Crystal record: Pd2Ag2Zn (I4/mmm)

Pd2Ag2Zn was modelled from Pd2Au2Zn (I4/mmm; itself a constructed crystal) by replacing Au by Ag.

We optimised the atoms and lattice with plane-wave r2SCAN in our DFT code, keeping the symmetry. For comparison we relaxed it with the hybrid HSE06 (our DFT code), PBEsol (our DFT code) and the machine-learned potential PET-OMat-S.

Computing times, on virtual CPUs of a shared AMD EPYC server
Method | k-points | One run
r2SCAN (our DFT code) | 12×12×12 | 62 s on 1 CPU
PBEsol (our DFT code) | 12×12×12 | 57 s on 1 CPU
SCAN (VASP) | 12×12×12 | not given
r2SCAN-L (VASP) | 12×12×12 | not given
HISS (our DFT code) | 10×10×10 | 38 s on 8 CPUs
HSE06 (our DFT code) | 10×10×10 | 43 s on 8 CPUs
PET-OMat-S | n/a | under 1 s on 1 CPU
One run is the wall time to compute the 5-atom cell from scratch, at fixed geometry with those k-points, plus any analysis of its bands, orbitals and charges, which differs between methods.

HSE06 tends to make a metal's bands too wide and its moments too large, so a GGA is often nearer to measurement. The density of states is a broadened average over interpolated bands, and can be 20% or more from the value at the Fermi level itself.

Property | r2SCAN | HSE06 | PBEsol | PET-OMat-S
Formation energy (eV/atom) | −0.315 | −0.396 | −0.289 | −0.297
Volume per atom (Å³) | 15.43 | 15.72 | 15.02 | 15.94
Bulk modulus (GPa) | n/a | 117 | 149 | 115
Density of states at E_F (states/eV per atom) | 0.23 | 0.20 | 0.24 | n/a
Shear modulus (GPa) | n/a | 44 | 50 | 41
Debye temperature from elasticity (K) | n/a | 273 | 292 | 264
Highest phonon at Γ (cm⁻¹) | 214 | 208 | 223 | 202

It has no band gap in r2SCAN. It has none in HISS or HSE06 either.

At 0 K, r2SCAN finds no imaginary vibration at the zone centre.

The crystal is tetragonal (I4/mmm). Its primitive cell in JSON:
{"lattice_angstrom": [[0.0, -2.9311, 0.0], [-2.9311, 0.0, 0.0], [1.4656, -1.4656, -8.9788]], "species": ["Zn", "Pd", "Pd", "Ag", "Ag"], "fractional": [[0.0, 0.0, 0.0], [0.4135, 0.5865, 0.173], [0.5865, 0.4135, 0.827], [0.1945, 0.8055, 0.6111], [0.8055, 0.1945, 0.3889]]}